Relaxed structures: Al0.25Ga0.75As0.875Sb0.125/Al0.1875Ga0.8125As on GaAs(001)

Each layer is strained to the substrate's lattice, and an alloy is one quasirandom cell.

A superlattice of the two layers (Al10As45Ga38Sb3), relaxed in r2SCAN:
96
Lattice="7.9917 0 0 0 7.9917 0 0 0 34.2825" pbc="T T T"
Al 0 0.028 0.715
Ga 3.993 0.004 0.75
Ga 0.014 3.965 0.69
Ga 3.984 3.994 0.733
As 6.012 0.032 2.148
As 6.014 3.978 2.097
As 1.978 0.024 2.156
As 1.979 3.979 2.151
Ga 1.915 5.997 3.537
Al 6.096 5.975 3.479
Ga 1.998 2.001 3.618
Ga 5.994 2.035 3.582
As 4.014 2.028 5.036
As 7.973 2.021 5.028
Sb 4.02 5.977 5.025
As 7.968 5.965 5.023
Al 7.892 7.99 6.396
Ga 4.093 0.094 6.498
Al 7.987 3.99 6.497
Ga 3.992 3.92 6.583
Sb 1.981 0.01 7.958
As 6.021 0.015 7.965
As 1.976 3.975 7.969
As 6.01 3.98 7.961
Ga 6.005 2.004 9.402
Ga 5.992 5.985 9.382
Ga 1.99 2.079 9.484
Ga 2.003 5.901 9.463
As 7.974 2.013 10.845
As 7.974 5.974 10.848
As 4.015 2.016 10.851
As 4.017 5.973 10.851
Al 7.991 0.015 12.234
Ga 3.995 0 12.259
Ga 4.018 3.994 12.293
Ga 7.965 3.977 12.269
As 1.98 0.018 13.665
As 6.011 0.022 13.667
As 1.981 3.981 13.671
As 6.007 3.98 13.715
Ga 1.997 2 15.128
Ga 5.994 1.991 15.145
Ga 1.916 5.994 15.055
Al 6.094 6.007 15.057
As 0.005 1.992 16.561
As 3.991 1.991 16.57
As 0.003 6.002 16.566
Sb 3.996 5.994 16.571
Al 0.005 0.006 17.993
Ga 0.002 3.99 17.985
Ga 3.988 0.085 18.081
Ga 3.991 3.905 18.071
As 6.014 0.02 19.443
As 1.977 3.974 19.447
As 6.012 3.975 19.442
As 1.975 0.022 19.454
Ga 1.999 5.993 20.844
Ga 5.991 5.993 20.84
Ga 1.973 1.999 20.887
Ga 6.016 1.998 20.88
As 3.996 2 22.271
As 7.989 1.998 22.318
As 3.996 5.992 22.263
As 7.99 5.993 22.266
Ga 3.996 3.997 23.687
Al 7.99 4.007 23.695
Ga 3.995 7.99 23.687
Al 7.991 7.979 23.695
As 1.999 4 25.103
As 5.991 4 25.103
As 1.998 7.988 25.104
As 5.992 7.988 25.105
Ga 2.001 2 26.518
Ga 5.99 2 26.517
Ga 2.003 5.992 26.523
Ga 5.988 5.992 26.522
As 3.996 1.998 27.936
As 7.991 1.997 27.934
As 3.996 5.994 27.936
As 7.99 5.995 27.934
Al 7.99 -0.001 29.348
Ga 3.996 3.999 29.347
Ga 7.991 3.997 29.348
Ga 3.998 7.989 29.348
As 2.002 4.001 30.761
As 5.99 4 30.765
As 1.999 7.988 30.754
As 5.993 7.988 30.764
Ga 2.011 1.996 32.16
Ga 5.983 1.999 32.171
Ga 1.999 5.997 32.181
Ga 5.993 5.993 32.19
As 0.007 1.989 33.552
As 3.99 1.996 33.6
As 0.005 5.999 33.604
As 3.991 5.998 33.608
